Relaxed surfaces of S4GeAg2Sr (I-42m)

Miller indices refer to the conventional cell with roughly a = 6.7 Å, c = 7.5 Å. A slab's termination, or an adsorbate's site, needn't be the most stable one. Unless it was free, the lattice is the bulk crystal's, which may come from another functional.

A (100) slab (8 Ag, 4 Ge, 16 S and 4 Sr atoms), relaxed in r2SCAN+rVV10 with the first 12 atoms held:
32
Lattice="6.828 0 0 0 7.5781 0 0 0 28.238" pbc="T T F"
Sr 3.414 0 12.412
Ag 0 1.895 12.412
Ge 3.414 3.789 12.412
Ag 0 5.684 12.412
S 2.116 2.549 13.71
S 4.712 5.029 13.71
S 5.53 1.24 14.528
S 1.298 6.338 14.528
Ge 0 0 15.826
Ag 3.414 1.895 15.826
Sr 0 3.789 15.826
Ag 3.414 5.684 15.826
S 5.664 1.462 7.651
S 1.164 6.116 7.651
Ge 0 0 8.822
Ag 3.588 1.407 8.983
Ag 3.24 6.171 8.983
Sr 0 3.789 9.244
S 1.406 1.189 10.16
S 5.422 6.389 10.16
S 4.725 2.535 11.148
S 2.103 5.043 11.148
S 1.311 1.254 17.09
S 5.517 6.324 17.09
S 4.82 2.6 18.078
S 2.008 4.978 18.078
Sr 3.414 0 18.994
Ag 0.174 2.382 19.255
Ag 6.654 5.196 19.255
Ge 3.414 3.789 19.416
S 2.25 2.327 20.587
S 4.577 5.251 20.587

A (001) slab (6 Ag, 3 Ge, 12 S and 3 Sr atoms), relaxed in r2SCAN+rVV10 with the first 10 atoms held:
24
Lattice="6.828 0 0 0 6.828 0 0 0 26.7671" pbc="T T F"
Ag 3.414 0 11.489
Ag 0 3.414 11.489
S 5.53 1.298 12.144
S 1.298 5.53 12.144
Ge 0 0 13.384
Sr 3.414 3.414 13.384
S 1.298 1.298 14.623
S 5.53 5.53 14.623
Ag 3.414 0 15.278
Ag 0 3.414 15.278
S 4.837 2.107 8.296
S 1.991 4.721 8.296
Ag 0 3.414 8.421
Ge 3.414 3.414 9.41
Sr 0 0 9.731
S 2.149 2.101 10.737
S 4.679 4.727 10.737
S 4.679 2.101 16.03
S 2.149 4.727 16.03
Sr 0 0 17.036
Ge 3.414 3.414 17.357
Ag 0 3.414 18.346
S 1.991 2.107 18.471
S 4.837 4.721 18.471
